Relaxed structures from a DFT study of interstitial O at the coincidence interface of B20 CoSi(001) with Ta-terminated WC-type TaN(0001)

They can include metastable forms and reference structures, such as a clean host or a free molecule. Learned potentials proposed many of the starting structures, and made any amorphous part.

A periodic cell (Co80N63OSi80Ta84), relaxed in r2SCAN with the first 74 atoms held:
308
Lattice="8.7644 0 0 -4.3822 17.5288 0 -0.3116 -1.0505 22.454" pbc="T T T"
Co 3.882 3.992 0.503
Co -0.502 4.121 0.508
Co 3.947 8.681 0.545
Co -0.561 8.758 0.528
Si 7.466 1.862 0.631
Si 3.067 6.29 0.577
Si -1.336 6.476 0.585
Si 2.982 1.716 0.663
Si 3.086 10.933 0.671
Si -1.466 11.014 0.71
Co -0.606 13.179 0.732
Co -0.593 17.106 0.742
Co 4.016 17.264 0.721
Co 4.055 13.082 0.756
Si 3.081 15.164 0.82
Si 1.692 13.062 0.906
Si -1.637 15.138 0.925
Si 1.684 17.248 0.906
Si 1.688 8.6 0.998
Si 1.69 4.043 1.128
Si 6.053 4.155 1.085
Co 0.833 6.434 1.306
Co 5.19 6.435 1.349
Si 6.054 8.641 1.275
Co 0.816 10.894 1.315
Co 5.2 1.917 1.366
Co 0.803 1.946 1.489
Co 0.853 15.151 1.524
Si -2.711 17.23 1.525
Co 5.17 10.843 1.577
Si -2.705 12.961 1.594
Co -3.662 15.147 1.78
N -0.018 4.941 19.437
N -0.019 -0.039 19.543
N 2.909 -0.026 19.532
N 5.828 0.007 19.532
N 7.292 2.448 19.5
N 1.429 2.474 19.473
N 4.379 2.505 19.486
N 2.913 4.954 19.464
N 5.825 4.983 19.461
N -1.473 7.415 19.494
N 1.437 7.44 19.463
N 4.38 7.473 19.518
N 0.001 9.927 19.483
N 2.921 9.933 19.542
N -2.922 9.959 19.544
N -1.463 12.439 19.6
N 1.44 12.474 19.552
N 4.381 12.469 19.633
N -2.93 14.991 19.624
N 0.008 15.025 19.561
N 2.909 14.967 19.618
Ta -1.467 4.138 20.834
Ta 2.89 1.722 20.862
Ta 2.886 6.648 20.875
Ta -1.422 9.074 20.869
Ta 4.372 -0.806 21.004
Ta 7.263 -0.847 20.96
Ta 0.023 1.628 21.005
Ta 5.803 1.726 21.044
Ta 1.437 4.118 21.017
Ta 4.364 4.226 20.956
Ta 0.008 6.552 20.969
Ta 5.821 6.644 21.05
Ta 1.441 9.048 21.025
Ta 4.381 9.159 21.033
Ta 0.008 11.543 21.02
Ta 2.894 11.606 20.99
Ta -1.439 14.159 20.99
Ta 1.46 -0.855 21.132
Ta 1.414 14.095 21.057
Ta -2.907 11.592 21.153
Ta 4.412 14.145 21.185
Co -1.412 5.435 2.609
Co 2.982 5.397 2.639
Co 7.329 0.996 2.73
Si 3.875 3.237 2.724
Si -0.544 3.274 2.726
Si -0.506 7.731 2.697
Si 3.846 7.708 2.705
Co 2.937 9.848 2.698
Co -1.4 9.899 2.739
Co 3.012 1.013 2.819
Si -0.479 12.114 2.861
Si 3.815 12.09 2.904
Co 2.929 14.171 2.881
Si -0.494 16.396 2.943
Co -1.399 14.219 2.98
Si 3.788 16.442 2.963
Si 0.835 5.482 3.448
Si 5.227 5.48 3.465
Si 0.826 9.908 3.513
Si 0.818 1.081 3.633
Si 5.232 1.058 3.58
Co 1.726 3.22 3.589
Co 6.099 3.215 3.569
Co 1.71 7.653 3.557
Co 6.104 7.653 3.559
Si 5.213 9.889 3.616
Si 0.836 14.239 3.707
Co -2.671 12.025 3.776
Co 1.695 12.022 3.758
Si -3.569 14.247 3.822
Co -2.669 16.38 3.825
Co 1.701 16.363 3.801
Co -0.495 4.169 4.822
Co 3.918 4.162 4.826
Si 3.02 6.311 4.84
Si -1.362 6.314 4.854
Co -0.503 8.57 4.852
Co 3.883 8.556 4.863
Co 3.91 -0.212 5.039
Co 8.266 -0.211 5.039
Si 3.022 1.921 4.972
Si 7.395 1.922 4.964
Si -1.356 10.705 5.015
Si 3.007 10.688 5.014
Co -0.493 12.934 5.07
Co 3.872 12.919 5.07
Si 3.005 15.069 5.144
Si -1.361 15.081 5.159
Si 1.632 4.127 5.666
Si 6.047 4.111 5.69
Co 0.752 6.364 5.702
Co 5.168 6.375 5.716
Si 1.634 8.516 5.699
Si 6.034 8.511 5.734
Co 0.762 1.982 5.821
Co 5.188 1.967 5.822
Si 1.626 -0.253 5.902
Si 6.033 -0.274 5.901
Co 0.759 10.753 5.856
Co 5.137 10.755 5.9
Si -2.739 12.882 5.941
Si 1.643 12.881 5.92
Co -3.624 15.135 6.018
Co 0.776 15.12 5.997
Co 2.967 5.431 6.937
Si 3.857 3.297 7.036
Co -1.42 5.434 6.979
Co 2.953 1.08 7.133
Co 7.35 1.078 7.136
Si -0.592 7.655 7.111
Si 3.846 7.691 7.058
Co -1.461 9.813 7.108
Co 2.918 9.808 7.123
Si -0.552 3.309 7.156
Si 3.821 12.046 7.326
Si -0.565 12.057 7.302
Co -1.446 14.211 7.292
Co 2.946 14.201 7.276
Si -0.544 16.458 7.295
Si 3.83 16.474 7.369
Si 0.77 5.454 7.824
Si 5.253 5.51 7.823
Co 1.688 3.29 7.88
Co 1.643 7.602 7.854
Si 0.727 9.875 7.921
Si 0.768 1.178 8.026
Si 5.232 1.157 7.998
Co 6.132 3.251 7.994
Co 6.076 7.596 7.997
Si 5.216 9.869 8.008
Co 1.665 11.974 8.139
Si -3.593 14.287 8.15
Si 0.819 14.262 8.134
Co -2.687 11.996 8.185
Co 1.721 16.417 8.184
Co -2.701 16.469 8.155
Co 3.955 4.224 9.056
Si 3.014 6.306 9.103
Co 3.869 8.557 9.212
Co 3.882 -0.09 9.348
Si 3.006 2.051 9.314
Co -0.563 4.253 9.345
Co -0.592 8.565 9.266
Co 8.234 -0.046 9.55
Co -0.522 12.973 9.478
Co 3.843 12.977 9.506
Si 3.008 10.674 9.617
Si -1.385 15.204 9.617
Si -1.398 10.731 9.748
Si 1.695 8.593 9.778
Si 2.981 15.136 9.84
Si 7.367 2.135 9.921
Si 1.925 4.263 9.908
Si -1.413 6.375 9.9
Si 5.976 4.317 10.037
Co 0.858 6.235 9.964
Co 5.035 2.181 10.129
Co 0.899 2.268 10.146
Co 4.965 6.394 10.091
Si 5.956 8.452 10.133
Si 5.974 -0.043 10.21
Si 1.714 0.071 10.174
Si 1.607 12.821 10.245
Si -2.761 12.999 10.248
Co 0.787 10.551 10.253
Co 5.163 10.678 10.282
Co 0.731 15.204 10.312
Co -3.546 15.287 10.33
O 1.518 7.55 11.203
Ta 4.357 4.128 12.129
Ta 2.904 1.585 12.159
Ta 7.331 4.051 12.244
Ta -1.436 9.245 12.21
Ta -1.45 14.169 12.245
Ta -0.018 1.515 12.274
Ta 5.852 1.586 12.331
Ta 1.401 4.117 12.295
Ta 2.973 6.594 12.259
Ta 5.891 6.63 12.299
Ta -0.02 6.665 12.319
Ta 4.369 9.156 12.253
Ta 2.93 11.637 12.251
Ta 0.015 11.743 12.319
Ta 4.359 14.079 12.333
Ta 2.933 16.567 12.279
Ta -0.007 16.676 12.287
Ta 1.492 9.228 12.413
Ta -2.925 11.667 12.444
Ta 1.488 14.175 12.421
Ta -2.96 16.59 12.441
N 1.45 2.418 13.703
N 4.369 2.446 13.683
N 5.842 4.936 13.688
N -0.025 4.989 13.742
N 2.922 4.96 13.697
N -1.456 7.496 13.738
N 4.388 7.454 13.729
N -0.007 -0.095 13.824
N 2.91 -0.057 13.77
N 5.834 -0.086 13.774
N 7.311 2.438 13.757
N 1.46 7.48 13.78
N 0.015 10.019 13.766
N 2.938 9.987 13.786
N 5.849 9.962 13.77
N -1.457 12.502 13.818
N 1.463 12.474 13.815
N 4.391 12.458 13.848
N -2.925 14.93 13.813
N -0.008 14.988 13.785
N 2.939 14.955 13.84
Ta 2.914 1.618 15.147
Ta 1.452 4.121 15.149
Ta 4.376 4.118 15.12
Ta -0.007 1.61 15.186
Ta 5.834 1.611 15.183
Ta 7.296 4.12 15.15
Ta -0.006 6.639 15.18
Ta 2.922 6.629 15.161
Ta 5.841 6.628 15.163
Ta -1.458 9.142 15.179
Ta 1.464 9.145 15.22
Ta 4.387 9.132 15.193
Ta 2.925 11.643 15.234
Ta 0.001 11.652 15.232
Ta -1.46 14.144 15.236
Ta -2.925 16.633 15.25
Ta -0.008 16.645 15.21
Ta 2.916 16.637 15.226
Ta -2.917 11.64 15.263
Ta 1.459 14.141 15.259
Ta 4.382 14.133 15.266
N 7.294 2.447 16.617
N 1.452 2.455 16.606
N 4.373 2.459 16.6
N -0.004 4.954 16.598
N 2.915 4.953 16.588
N 5.83 4.959 16.589
N -1.47 7.462 16.615
N 1.457 7.463 16.619
N 4.381 7.466 16.619
N -0.003 9.971 16.649
N -0.008 -0.056 16.67
N 2.914 -0.048 16.653
N 5.835 -0.048 16.656
N 2.928 9.97 16.66
N 5.839 9.966 16.659
N -1.464 12.477 16.697
N 1.461 12.473 16.689
N 4.382 12.473 16.712
N -2.926 14.97 16.71
N -0.007 14.98 16.687
N 2.922 14.972 16.704
Ta 2.911 1.629 18.047
Ta -1.476 4.124 18.026
Ta 1.45 4.127 18.047
Ta 4.372 4.134 18.037
Ta 2.916 6.626 18.041
Ta -0.014 1.62 18.078
Ta 5.83 1.631 18.08
Ta -0.01 6.621 18.051
Ta 5.831 6.63 18.066
Ta -1.468 9.125 18.066
Ta 1.459 9.129 18.091
Ta 4.381 9.134 18.102
Ta -0.004 11.635 18.12
Ta 2.921 11.635 18.132
Ta -1.464 14.144 18.148
Ta 1.455 14.146 18.146
Ta -2.932 16.649 18.146
Ta 2.911 16.649 18.119
Ta -0.008 16.662 18.111
Ta -2.926 11.638 18.164
Ta 4.378 14.141 18.188

A periodic cell (Co80N63OSi80Ta84), relaxed in r2SCAN with the first 74 atoms held:
308
Lattice="8.7644 0 0 -4.3822 17.5288 0 -0.3116 -1.0505 22.454" pbc="T T T"
Co 3.882 3.992 0.503
Co -0.502 4.121 0.508
Co 3.947 8.681 0.545
Co -0.561 8.758 0.528
Si 7.466 1.862 0.631
Si 3.067 6.29 0.577
Si -1.336 6.476 0.585
Si 2.982 1.716 0.663
Si 3.086 10.933 0.671
Si -1.466 11.014 0.71
Co -0.606 13.179 0.732
Co -0.593 17.106 0.742
Co 4.016 17.264 0.721
Co 4.055 13.082 0.756
Si 3.081 15.164 0.82
Si 1.692 13.062 0.906
Si -1.637 15.138 0.925
Si 1.684 17.248 0.906
Si 1.688 8.6 0.998
Si 1.69 4.043 1.128
Si 6.053 4.155 1.085
Co 0.833 6.434 1.306
Co 5.19 6.435 1.349
Si 6.054 8.641 1.275
Co 0.816 10.894 1.315
Co 5.2 1.917 1.366
Co 0.803 1.946 1.489
Co 0.853 15.151 1.524
Si -2.711 17.23 1.525
Co 5.17 10.843 1.577
Si -2.705 12.961 1.594
Co -3.662 15.147 1.78
N -0.018 4.941 19.437
N -0.019 -0.039 19.543
N 2.909 -0.026 19.532
N 5.828 0.007 19.532
N 7.292 2.448 19.5
N 1.429 2.474 19.473
N 4.379 2.505 19.486
N 2.913 4.954 19.464
N 5.825 4.983 19.461
N -1.473 7.415 19.494
N 1.437 7.44 19.463
N 4.38 7.473 19.518
N 0.001 9.927 19.483
N 2.921 9.933 19.542
N -2.922 9.959 19.544
N -1.463 12.439 19.6
N 1.44 12.474 19.552
N 4.381 12.469 19.633
N -2.93 14.991 19.624
N 0.008 15.025 19.561
N 2.909 14.967 19.618
Ta -1.467 4.138 20.834
Ta 2.89 1.722 20.862
Ta 2.886 6.648 20.875
Ta -1.422 9.074 20.869
Ta 4.372 -0.806 21.004
Ta 7.263 -0.847 20.96
Ta 0.023 1.628 21.005
Ta 5.803 1.726 21.044
Ta 1.437 4.118 21.017
Ta 4.364 4.226 20.956
Ta 0.008 6.552 20.969
Ta 5.821 6.644 21.05
Ta 1.441 9.048 21.025
Ta 4.381 9.159 21.033
Ta 0.008 11.543 21.02
Ta 2.894 11.606 20.99
Ta -1.439 14.159 20.99
Ta 1.46 -0.855 21.132
Ta 1.414 14.095 21.057
Ta -2.907 11.592 21.153
Ta 4.412 14.145 21.185
Co -1.399 5.437 2.612
Co 2.994 5.398 2.642
Co 7.339 1 2.733
Si 3.886 3.241 2.73
Si -0.532 3.279 2.732
Si -0.491 7.733 2.702
Si 3.86 7.71 2.709
Co 2.949 9.849 2.7
Co -1.384 9.898 2.739
Co 3.021 1.015 2.82
Si -0.465 12.116 2.861
Si 3.829 12.094 2.905
Co 2.939 14.173 2.883
Si -0.483 16.4 2.944
Co -1.385 14.22 2.979
Si 3.799 16.447 2.966
Si 0.85 5.486 3.453
Si 5.243 5.483 3.469
Si 0.843 9.911 3.518
Si 0.83 1.087 3.637
Si 5.243 1.063 3.582
Co 1.738 3.225 3.598
Co 6.112 3.219 3.576
Co 1.727 7.653 3.564
Co 6.125 7.653 3.565
Si 5.237 9.891 3.618
Si 0.85 14.242 3.708
Co -2.648 12.026 3.778
Co 1.711 12.023 3.765
Si -3.551 14.25 3.822
Co -2.655 16.383 3.828
Co 1.713 16.367 3.805
Co -0.473 4.175 4.833
Co 3.936 4.167 4.836
Si 3.043 6.313 4.848
Si -1.331 6.322 4.867
Co -0.473 8.573 4.864
Co 3.918 8.557 4.865
Co 3.926 -0.207 5.042
Co 8.285 -0.205 5.043
Si 3.039 1.926 4.978
Si 7.414 1.929 4.97
Si -1.324 10.705 5.027
Si 3.039 10.694 5.006
Co -0.468 12.934 5.073
Co 3.899 12.925 5.069
Si 3.026 15.075 5.144
Si -1.34 15.084 5.159
Si 1.654 4.137 5.684
Si 6.073 4.118 5.702
Co 0.787 6.372 5.716
Co 5.201 6.373 5.717
Si 1.664 8.521 5.706
Si 6.076 8.514 5.748
Co 0.784 1.99 5.831
Co 5.205 1.973 5.825
Si 6.053 -0.266 5.903
Si 1.646 -0.246 5.906
Co 0.787 10.75 5.878
Co 5.18 10.757 5.892
Si -2.707 12.888 5.943
Si 1.67 12.883 5.922
Co -3.601 15.139 6.02
Co 0.797 15.124 5.997
Si 3.875 3.305 7.045
Co -1.378 5.442 6.999
Co 2.984 5.445 6.962
Si 3.882 7.682 7.043
Co 2.972 1.087 7.141
Co 7.375 1.085 7.142
Si -0.523 7.667 7.146
Co -1.383 9.804 7.142
Co 2.961 9.822 7.096
Si -0.522 3.319 7.167
Si -0.519 12.053 7.314
Si 3.866 12.056 7.315
Co -1.412 14.214 7.293
Co 2.978 14.207 7.275
Si -0.521 16.463 7.296
Si 3.856 16.481 7.372
Si 5.281 5.512 7.823
Co 1.713 3.304 7.903
Si 0.81 5.493 7.865
Co 1.7 7.629 7.879
Si 0.793 1.188 8.038
Si 5.253 1.162 7.999
Co 6.156 3.253 7.994
Co 6.153 7.586 7.999
Si 0.815 9.85 7.982
Si 5.288 9.883 7.988
Co 1.711 11.986 8.128
Si 0.85 14.267 8.133
Co -2.641 12.001 8.187
Si -3.559 14.287 8.152
Co 1.747 16.424 8.184
Co -2.677 16.473 8.158
Co 3.967 4.227 9.061
Co 3.956 8.568 9.102
Si 3.037 6.331 9.18
Co 3.906 -0.085 9.349
Si 3.028 2.061 9.333
Co -0.5 4.264 9.353
Co -0.486 8.533 9.389
Si 3.05 10.655 9.543
Co -0.481 12.977 9.487
Co 3.882 12.968 9.507
Co 8.264 -0.042 9.558
Si -1.359 15.204 9.616
Si -1.335 10.715 9.73
Si -1.364 6.361 9.825
Si 3.009 15.135 9.832
Si 7.394 2.135 9.908
Si 1.944 4.301 9.934
Si 1.778 8.442 9.943
Si 6.007 4.309 10.028
Co 5.064 2.184 10.133
Co 0.94 6.317 10.085
Co 5.021 6.365 10.054
Si 5.996 8.421 10.133
Si 5.996 -0.041 10.211
Si 1.743 0.068 10.18
Co 0.926 2.283 10.169
Si 1.648 12.822 10.242
Co 0.876 10.553 10.255
Co 5.21 10.645 10.288
Si -2.721 12.984 10.253
Co 0.76 15.211 10.314
Co -3.521 15.283 10.33
O 2.802 8.308 11.471
Ta 4.379 4.089 12.132
Ta 2.913 6.395 12.133
Ta 2.903 1.569 12.17
Ta 7.322 4.033 12.24
Ta -1.479 9.249 12.241
Ta 2.92 11.653 12.248
Ta -0.023 1.501 12.28
Ta 5.853 1.572 12.338
Ta 1.378 4.083 12.313
Ta -0.045 6.638 12.273
Ta 5.872 6.636 12.275
Ta 4.433 9.197 12.263
Ta -0.012 11.783 12.304
Ta 4.351 14.086 12.331
Ta -1.46 14.176 12.253
Ta 2.93 16.564 12.285
Ta -0.012 16.674 12.285
Ta 1.32 9.303 12.389
Ta 1.481 14.181 12.421
Ta -2.967 16.589 12.443
Ta -2.946 11.698 12.457
N 1.444 2.395 13.716
N 4.365 2.43 13.692
N 2.901 4.925 13.693
N 5.829 4.929 13.677
N -0.036 4.968 13.741
N -1.485 7.508 13.733
N 1.423 7.455 13.718
N 4.374 7.454 13.7
N -0.015 -0.101 13.832
N 2.905 -0.065 13.775
N 5.829 -0.093 13.778
N 7.305 2.427 13.761
N -0.043 10.03 13.804
N 2.907 9.99 13.763
N 5.823 9.98 13.789
N -1.47 12.511 13.827
N 1.44 12.476 13.812
N -2.935 14.931 13.818
N -0.017 14.99 13.791
N 2.928 14.954 13.845
N 4.372 12.465 13.855
Ta 4.367 4.111 15.118
Ta 7.286 4.115 15.148
Ta 2.904 6.625 15.116
Ta 5.823 6.626 15.147
Ta -0.014 1.604 15.192
Ta 2.909 1.611 15.154
Ta 5.829 1.606 15.187
Ta 1.443 4.11 15.151
Ta -0.02 6.635 15.155
Ta -1.481 9.144 15.19
Ta 1.443 9.134 15.196
Ta 4.363 9.128 15.181
Ta 2.907 11.64 15.227
Ta -0.017 11.654 15.238
Ta -1.47 14.147 15.242
Ta -0.013 16.642 15.214
Ta 2.909 16.633 15.232
Ta -2.932 11.643 15.27
Ta 1.45 14.14 15.261
Ta 4.371 14.133 15.27
Ta -2.931 16.63 15.255
N 7.289 2.446 16.619
N 1.446 2.451 16.612
N 4.368 2.457 16.603
N -0.013 4.954 16.592
N 2.907 4.954 16.577
N 5.822 4.958 16.585
N -1.481 7.458 16.608
N 1.449 7.458 16.598
N 4.366 7.461 16.601
N -0.012 9.968 16.647
N 2.913 9.966 16.649
N -0.013 -0.058 16.675
N 2.909 -0.052 16.657
N 5.83 -0.051 16.66
N 5.825 9.965 16.662
N -1.474 12.477 16.703
N 1.452 12.471 16.689
N 4.37 12.472 16.714
N -2.933 14.968 16.714
N -0.013 14.979 16.691
N 2.915 14.97 16.708
Ta 2.908 1.628 18.05
Ta -1.48 4.125 18.024
Ta 1.447 4.127 18.045
Ta 4.368 4.135 18.034
Ta -0.014 6.62 18.043
Ta 2.909 6.625 18.028
Ta -0.016 1.62 18.08
Ta 5.827 1.631 18.082
Ta 5.825 6.629 18.059
Ta -1.475 9.122 18.067
Ta 1.453 9.126 18.082
Ta 4.373 9.131 18.097
Ta -0.008 11.633 18.121
Ta 2.915 11.632 18.129
Ta 1.451 14.144 18.148
Ta -2.934 16.648 18.148
Ta 2.909 16.648 18.121
Ta -0.011 16.661 18.113
Ta -2.932 11.637 18.166
Ta -1.468 14.143 18.151
Ta 4.374 14.14 18.189

A periodic cell (Co80N63OSi80Ta84), relaxed in r2SCAN with the first 74 atoms held:
308
Lattice="8.7644 0 0 -4.3822 17.5288 0 -0.3116 -1.0505 22.454" pbc="T T T"
Co 3.882 3.992 0.503
Co -0.502 4.121 0.508
Co 3.947 8.681 0.545
Co -0.561 8.758 0.528
Si 7.466 1.862 0.631
Si 3.067 6.29 0.577
Si -1.336 6.476 0.585
Si 2.982 1.716 0.663
Si 3.086 10.933 0.671
Si -1.466 11.014 0.71
Co -0.606 13.179 0.732
Co -0.593 17.106 0.742
Co 4.016 17.264 0.721
Co 4.055 13.082 0.756
Si 3.081 15.164 0.82
Si 1.692 13.062 0.906
Si -1.637 15.138 0.925
Si 1.684 17.248 0.906
Si 1.688 8.6 0.998
Si 1.69 4.043 1.128
Si 6.053 4.155 1.085
Co 0.833 6.434 1.306
Co 5.19 6.435 1.349
Si 6.054 8.641 1.275
Co 0.816 10.894 1.315
Co 5.2 1.917 1.366
Co 0.803 1.946 1.489
Co 0.853 15.151 1.524
Si -2.711 17.23 1.525
Co 5.17 10.843 1.577
Si -2.705 12.961 1.594
Co -3.662 15.147 1.78
N -0.018 4.941 19.437
N -0.019 -0.039 19.543
N 2.909 -0.026 19.532
N 5.828 0.007 19.532
N 7.292 2.448 19.5
N 1.429 2.474 19.473
N 4.379 2.505 19.486
N 2.913 4.954 19.464
N 5.825 4.983 19.461
N -1.473 7.415 19.494
N 1.437 7.44 19.463
N 4.38 7.473 19.518
N 0.001 9.927 19.483
N 2.921 9.933 19.542
N -2.922 9.959 19.544
N -1.463 12.439 19.6
N 1.44 12.474 19.552
N 4.381 12.469 19.633
N -2.93 14.991 19.624
N 0.008 15.025 19.561
N 2.909 14.967 19.618
Ta -1.467 4.138 20.834
Ta 2.89 1.722 20.862
Ta 2.886 6.648 20.875
Ta -1.422 9.074 20.869
Ta 4.372 -0.806 21.004
Ta 7.263 -0.847 20.96
Ta 0.023 1.628 21.005
Ta 5.803 1.726 21.044
Ta 1.437 4.118 21.017
Ta 4.364 4.226 20.956
Ta 0.008 6.552 20.969
Ta 5.821 6.644 21.05
Ta 1.441 9.048 21.025
Ta 4.381 9.159 21.033
Ta 0.008 11.543 21.02
Ta 2.894 11.606 20.99
Ta -1.439 14.159 20.99
Ta 1.46 -0.855 21.132
Ta 1.414 14.095 21.057
Ta -2.907 11.592 21.153
Ta 4.412 14.145 21.185
Co -1.407 5.433 2.611
Co 2.985 5.395 2.639
Co 7.332 0.987 2.726
Si 3.878 3.233 2.723
Si -0.54 3.272 2.726
Si -0.498 7.729 2.704
Si 3.85 7.706 2.713
Co 2.94 9.842 2.702
Co -1.393 9.892 2.745
Co 3.017 1.005 2.816
Si -0.473 12.101 2.869
Si 3.817 12.078 2.913
Co 2.932 14.158 2.881
Si -0.492 16.385 2.942
Co -1.392 14.206 2.981
Si 3.789 16.431 2.964
Si 0.841 5.478 3.45
Si 5.231 5.475 3.465
Si 0.834 9.897 3.528
Si 5.235 1.042 3.575
Si 0.821 1.067 3.628
Co 1.731 3.212 3.587
Co 6.105 3.206 3.565
Co 1.716 7.647 3.569
Co 6.112 7.649 3.566
Si 5.22 9.88 3.624
Si 0.841 14.217 3.71
Co -2.66 12.006 3.786
Co 1.701 11.998 3.783
Si -3.564 14.227 3.822
Co 1.705 16.341 3.801
Co -2.663 16.36 3.824
Co -0.49 4.162 4.825
Co 3.918 4.151 4.822
Si 3.027 6.303 4.848
Si -1.351 6.311 4.859
Co 3.894 8.547 4.879
Co -0.488 8.563 4.872
Co 3.915 -0.234 5.037
Co 8.273 -0.234 5.037
Si 3.025 1.901 4.966
Si 7.397 1.901 4.953
Si -1.342 10.685 5.05
Si 3.018 10.67 5.042
Co -0.48 12.908 5.085
Co 3.884 12.899 5.083
Si 3.011 15.043 5.148
Si -1.354 15.055 5.162
Si 1.645 4.111 5.665
Si 6.05 4.097 5.683
Co 0.77 6.359 5.715
Co 5.17 6.361 5.707
Si 1.652 8.499 5.732
Si 6.047 8.501 5.75
Co 5.19 1.942 5.809
Co 0.771 1.952 5.808
Co 0.772 10.715 5.915
Co 5.155 10.727 5.922
Si 1.654 12.845 5.944
Si -2.751 17.247 5.899
Si 1.654 17.226 5.895
Si -2.727 12.853 5.954
Co -3.616 15.105 6.023
Co 0.784 15.088 6.002
Si 3.854 3.275 7.021
Co -1.401 5.428 6.99
Co 2.964 5.426 6.953
Co 2.957 1.05 7.123
Co 7.354 1.044 7.123
Si -0.552 3.271 7.106
Si -0.536 7.661 7.127
Si 3.846 7.658 7.099
Co -1.418 9.778 7.171
Co 2.949 9.772 7.153
Si -0.539 12.014 7.331
Si 3.838 12.012 7.348
Co -1.433 14.178 7.296
Co 2.959 14.169 7.287
Si -0.537 16.429 7.289
Si 3.838 16.444 7.365
Si 0.808 5.434 7.815
Si 5.234 5.477 7.788
Co 1.696 3.246 7.863
Co 6.123 3.203 7.945
Co 1.677 7.59 7.933
Si 0.771 1.147 8.019
Si 5.233 1.121 7.984
Co 6.076 7.596 7.96
Si 0.81 9.798 8.037
Si 5.223 9.831 8.037
Si 0.833 14.232 8.139
Co 1.7 11.929 8.173
Co -2.673 11.963 8.2
Si -3.583 14.256 8.159
Co -2.694 16.441 8.15
Co 1.731 16.387 8.178
Co 3.95 4.189 9.039
Co -0.522 4.148 9.239
Si 3.015 6.283 9.249
Co 3.891 -0.12 9.339
Si 3.011 2.019 9.304
Si -1.355 6.262 9.309
Co 3.892 8.501 9.271
Co -0.511 8.456 9.375
Co 8.242 -0.081 9.544
Co -0.504 12.949 9.482
Co 3.859 12.934 9.531
Si -1.375 15.177 9.608
Si 3.007 10.572 9.682
Si -1.362 10.675 9.717
Si 2.992 15.107 9.843
Si 7.372 2.079 9.88
Si 1.914 4.219 9.897
Si 6.003 4.251 9.973
Co 0.893 6.182 10
Co 5.054 6.313 10.02
Co 5.038 2.147 10.125
Co 0.905 2.232 10.145
Si 1.709 8.28 10.126
Si 5.981 -0.075 10.205
Si 1.732 0.04 10.171
Si 6.016 8.359 10.153
Co 0.809 10.517 10.299
Co 5.204 10.629 10.307
Si 1.619 12.803 10.255
Si -2.736 12.977 10.251
Co 0.738 15.188 10.312
Co -3.535 15.271 10.331
O -1.429 5.814 11.737
Ta 2.904 1.593 12.15
Ta 4.353 4.153 12.088
Ta 2.922 6.698 12.131
Ta 7.328 3.9 12.208
Ta 0.127 6.817 12.235
Ta -1.444 9.266 12.23
Ta -0.003 1.489 12.274
Ta 5.833 1.556 12.331
Ta 1.427 4.135 12.299
Ta 5.749 6.758 12.319
Ta 4.334 9.204 12.264
Ta 2.936 11.671 12.27
Ta -0.002 11.773 12.316
Ta 4.361 14.087 12.339
Ta -1.455 14.177 12.251
Ta 2.932 16.56 12.282
Ta -0.017 16.676 12.285
Ta 1.492 9.309 12.407
Ta 1.483 14.184 12.426
Ta -2.962 16.59 12.447
Ta -2.932 11.686 12.451
N 1.449 2.419 13.694
N 4.363 2.448 13.671
N 0.004 4.981 13.729
N 2.912 4.987 13.657
N 5.805 4.95 13.678
N 1.472 7.515 13.744
N -1.467 7.566 13.742
N -0.009 -0.099 13.833
N 2.907 -0.057 13.772
N 5.83 -0.093 13.781
N 7.303 2.414 13.763
N 4.358 7.504 13.754
N -0.01 10.045 13.782
N 2.943 10.019 13.816
N 5.831 9.99 13.779
N -1.462 12.515 13.827
N 1.456 12.487 13.82
N -2.927 14.937 13.82
N -0.014 14.995 13.79
N 2.934 14.961 13.848
N 4.386 12.477 13.862
Ta 2.912 1.625 15.143
Ta 1.451 4.132 15.135
Ta 4.37 4.132 15.098
Ta 7.293 4.131 15.122
Ta 2.914 6.647 15.138
Ta -0.011 6.65 15.14
Ta -0.01 1.612 15.187
Ta 5.829 1.614 15.182
Ta 5.836 6.642 15.152
Ta -1.465 9.16 15.184
Ta 1.459 9.158 15.217
Ta 4.378 9.152 15.206
Ta -0.005 11.664 15.237
Ta 2.919 11.659 15.244
Ta -1.464 14.153 15.243
Ta -0.011 16.65 15.213
Ta 2.912 16.641 15.232
Ta -2.923 11.654 15.271
Ta 4.379 14.143 15.274
Ta 1.455 14.15 15.264
Ta -2.925 16.639 15.255
N 1.45 2.462 16.603
N 4.37 2.467 16.595
N 7.292 2.454 16.61
N -0.009 4.965 16.578
N 2.913 4.966 16.575
N 5.828 4.966 16.575
N -1.471 7.468 16.605
N 1.453 7.469 16.608
N 4.375 7.472 16.614
N -0.01 -0.051 16.673
N 2.912 -0.042 16.655
N 5.832 -0.043 16.658
N -0.004 9.979 16.652
N 2.922 9.98 16.667
N 5.834 9.976 16.668
N -1.467 12.485 16.704
N 1.457 12.481 16.696
N 4.378 12.481 16.72
N -2.928 14.976 16.716
N -0.01 14.986 16.692
N 2.919 14.977 16.71
Ta 2.91 1.635 18.045
Ta -1.477 4.129 18.015
Ta 1.449 4.132 18.039
Ta 4.371 4.139 18.028
Ta -0.011 6.624 18.038
Ta 2.913 6.629 18.033
Ta -0.015 1.625 18.076
Ta 5.829 1.636 18.078
Ta 5.83 6.633 18.059
Ta -1.47 9.127 18.066
Ta 1.457 9.131 18.089
Ta 4.378 9.136 18.105
Ta -0.005 11.638 18.123
Ta 2.919 11.639 18.136
Ta 1.454 14.15 18.149
Ta -2.933 16.654 18.148
Ta -0.01 16.666 18.112
Ta 2.91 16.653 18.12
Ta -2.927 11.641 18.167
Ta -1.465 14.148 18.151
Ta 4.377 14.145 18.191
